Relaxed structures: C2/c Pd5B2(100) on Fm-3m ScS(100)

1 cell of Pd5B2(100) on 2 of ScS(100), with [001] along [001]; the film is strained by +4.9% and −5.0% in the plane and −0.1% along its normal. The learned potential PET-MAD placed the film on the substrate, for up to three pairs of terminations. DFT then relaxed up to 6 Å on each side of the interface, with the rest of the substrate held and the rest of the film rigid, and the same atoms of each slab alone.

The interface (8 B, 20 Pd, 10 S and 10 Sc atoms), relaxed in r2SCAN+rVV10:
48
Lattice="3.6805 3.6805 0 -3.6805 3.6805 0 0 0 38.4" pbc="T T F"
S -1.84 5.516 7.037
S 1.84 5.516 7.037
Sc 0 3.675 7.343
Sc 0 7.355 7.343
Sc -1.839 5.517 9.722
Sc 1.841 5.517 9.722
S -0.001 3.676 9.805
S -0.001 7.356 9.805
Sc 0 0 12.348
S -1.84 1.84 12.348
S 1.84 1.84 12.348
Sc 0 3.68 12.348
Sc -1.836 1.857 14.919
Sc -1.818 5.52 14.92
S 0.007 0.014 15.007
S 0.019 3.682 15.009
S -1.822 1.859 17.485
S -1.812 5.528 17.489
Sc -0.039 0.059 18.134
Sc 0.069 3.632 18.117
Pd -2.182 2.234 19.829
Pd -1.42 5.156 19.831
Pd 0.496 3.298 20.845
Pd -0.358 0.472 20.852
B 1.297 1.397 21.665
B 1.419 4.952 21.663
Pd -1.696 3.13 22.488
Pd -0.524 5.638 22.491
Pd 0.361 1.452 23.561
Pd 1.478 4.014 23.559
B -0.426 3.331 24.205
B -0.324 6.907 24.205
Pd -2.176 2.722 25.207
Pd -0.932 5.157 25.209
Pd 0.447 2.857 26.145
Pd 2.885 4.1 26.142
B -1.315 2.243 27.159
B 2.265 2.34 27.163
Pd -2.116 4.136 27.785
Pd 0.479 5.222 27.785
Pd 0.05 2.534 28.787
Pd 2.557 3.709 28.787
B 0.544 0.849 30.045
B 0.864 4.209 30.037
Pd -2.315 2.553 30.348
Pd -1.111 5.029 30.346
Pd 0.357 2.738 31.395
Pd 2.75 4.022 31.396

The strained slab of C2/c Pd5B2(100) alone (8 B and 20 Pd atoms), relaxed in r2SCAN+rVV10:
28
Lattice="3.6805 3.6805 0 -3.6805 3.6805 0 0 0 25.6" pbc="T T F"
Pd -2.334 2.344 7.063
Pd -1.293 4.984 7.064
Pd -0.364 0.579 8.053
Pd 0.622 3.273 8.053
B 1.373 1.434 8.761
B 1.478 5.01 8.761
Pd -1.622 3.195 9.635
Pd -0.442 5.695 9.636
Pd 0.478 1.527 10.712
Pd 1.571 4.114 10.711
B -0.332 3.41 11.316
B -0.227 6.984 11.316
Pd -2.071 2.809 12.341
Pd -0.827 5.245 12.343
Pd 0.552 2.945 13.278
Pd 2.99 4.187 13.276
B -1.21 2.33 14.293
B 2.37 2.428 14.297
Pd -2.011 4.223 14.919
Pd 0.584 5.309 14.919
Pd 0.155 2.621 15.921
Pd 2.662 3.796 15.921
B 0.649 0.937 17.179
B 0.969 4.296 17.171
Pd -2.21 2.64 17.481
Pd -1.006 5.117 17.48
Pd 0.462 2.825 18.529
Pd 2.855 4.11 18.53

The interface (8 B, 20 Pd, 10 S and 10 Sc atoms), relaxed in r2SCAN+rVV10:
48
Lattice="3.6805 3.6805 0 -3.6805 3.6805 0 0 0 38.4" pbc="T T F"
S -1.84 5.516 7.071
S 1.84 5.516 7.071
Sc 0 3.675 7.376
Sc 0 7.355 7.376
S -0.001 3.676 9.838
Sc -1.839 5.517 9.756
Sc 1.841 5.517 9.756
S -0.001 7.356 9.838
Sc 0 0 12.382
S -1.84 1.84 12.382
S 1.84 1.84 12.382
Sc 0 3.68 12.382
Sc 1.835 1.844 14.956
S -3.672 3.672 15.035
S -0.002 3.682 15.031
Sc 1.85 5.509 14.957
S -1.827 1.84 17.529
S -1.827 5.52 17.524
Sc -3.596 3.639 18.222
Sc -0.029 3.753 18.251
Pd -1.421 1.516 19.873
Pd 1.558 2.226 19.872
Pd -3.184 3.339 20.956
Pd -0.306 4.14 20.965
B -1.249 2.453 21.683
B -1.188 6.078 21.682
Pd 0.691 1.931 22.624
Pd 1.969 4.333 22.625
Pd -1.683 3.279 23.558
Pd -0.363 5.641 23.559
B -2.021 5.113 24.763
B 1.47 5.303 24.766
Pd -0.319 0.751 25.094
Pd 0.787 3.325 25.093
Pd -1.779 3.217 26.254
Pd -0.429 5.545 26.257
Pd 0.717 1.796 27.518
Pd 1.83 4.363 27.515
B -0.177 3.742 27.617
B 0.096 7.148 27.621
Pd -1.714 3.176 28.93
Pd -0.468 5.61 28.932
Pd -0.405 0.867 30.033
Pd 0.902 3.24 30.038
B -0.877 2.781 30.896
B -0.865 6.449 30.895
Pd -1.71 4.619 31.355
Pd 0.975 5.618 31.358

The strained slab of C2/c Pd5B2(100) alone (8 B and 20 Pd atoms), relaxed in r2SCAN+rVV10:
28
Lattice="3.6805 3.6805 0 -3.6805 3.6805 0 0 0 25.6" pbc="T T F"
Pd -1.296 1.339 7.1
Pd 1.387 2.337 7.1
Pd -3.113 3.275 8.166
Pd -0.358 4.201 8.166
B -1.216 2.415 8.746
B -1.219 6.098 8.747
Pd 0.681 1.902 9.773
Pd 1.948 4.315 9.773
Pd -1.629 3.267 10.68
Pd -0.368 5.686 10.682
B -2.005 5.094 11.89
B 1.458 5.313 11.892
Pd -0.309 0.762 12.224
Pd 0.805 3.329 12.223
Pd -1.771 3.22 13.376
Pd -0.421 5.548 13.379
Pd 0.725 1.799 14.639
Pd 1.839 4.366 14.637
B -0.168 3.746 14.739
B 0.104 7.151 14.743
Pd -1.706 3.179 16.051
Pd -0.459 5.614 16.054
Pd -0.397 0.87 17.155
Pd 0.911 3.243 17.159
B -0.868 2.784 18.018
B -0.856 6.452 18.017
Pd -1.702 4.622 18.477
Pd 0.983 5.621 18.479

The interface (8 B, 20 Pd, 10 S and 10 Sc atoms), relaxed in r2SCAN+rVV10:
48
Lattice="3.6805 3.6805 0 -3.6805 3.6805 0 0 0 38.4" pbc="T T F"
S -1.84 5.516 7.144
S 1.84 5.516 7.144
Sc 0 3.675 7.45
Sc 0 7.355 7.45
Sc -1.839 5.517 9.829
Sc 1.841 5.517 9.829
S -0.001 3.676 9.912
S -0.001 7.356 9.912
Sc 0 0 12.455
S -1.84 1.84 12.455
S 1.84 1.84 12.455
Sc 0 3.68 12.455
Sc 1.82 1.827 15.018
Sc 1.826 5.501 15.017
S -0.013 3.663 15.116
S 3.663 3.668 15.116
S -1.825 5.501 17.583
S 1.823 5.536 17.58
Sc -0.029 3.698 17.959
Sc 0.018 7.328 17.975
Pd 1.083 2.062 19.926
Pd 2.046 4.776 19.925
B 0.237 0.257 20.522
B 0.243 3.931 20.522
Pd -1.546 3.464 21.353
Pd -0.23 5.828 21.355
Pd -0.227 1.074 22.402
Pd 1.061 3.466 22.404
B -0.501 2.945 23.737
B 2.937 3.188 23.732
Pd -1.405 4.872 23.828
Pd 1.183 5.965 23.831
Pd -0.232 1.126 25.091
Pd 1.118 3.454 25.095
Pd -1.439 3.393 26.303
Pd -0.303 5.939 26.302
B 1.353 1.651 26.58
B 1.634 5.047 26.584
Pd -0.246 0.977 27.796
Pd 0.96 3.449 27.798
Pd -1.325 4.875 28.681
Pd 1.18 6.051 28.679
B -2.873 4.138 29.981
B 0.439 4.505 29.988
Pd -0.046 2.472 30.266
Pd 2.452 3.656 30.258
Pd -1.374 4.726 31.318
Pd 1.02 6.014 31.317

The strained slab of C2/c Pd5B2(100) alone (8 B and 20 Pd atoms), relaxed in r2SCAN+rVV10:
28
Lattice="3.6805 3.6805 0 -3.6805 3.6805 0 0 0 25.6" pbc="T T F"
Pd 1.04 2.034 7.142
Pd 2.045 4.71 7.142
B 0.204 0.207 7.602
B 0.218 3.873 7.604
Pd -1.575 3.402 8.449
Pd -0.267 5.776 8.449
Pd -0.175 1.045 9.555
Pd 1.056 3.494 9.557
B -0.486 2.921 10.877
B 2.934 3.182 10.875
Pd -1.385 4.863 10.958
Pd 1.195 5.963 10.961
Pd -0.22 1.117 12.236
Pd 1.13 3.445 12.239
Pd -1.426 3.384 13.447
Pd -0.291 5.931 13.446
B 1.365 1.642 13.725
B 1.646 5.039 13.728
Pd -0.233 0.968 14.941
Pd 0.973 3.441 14.942
Pd -1.312 4.867 15.825
Pd 1.193 6.043 15.823
B -2.86 4.13 17.125
B 0.452 4.497 17.132
Pd -0.033 2.463 17.41
Pd 2.465 3.648 17.402
Pd -1.361 4.717 18.462
Pd 1.032 6.006 18.461
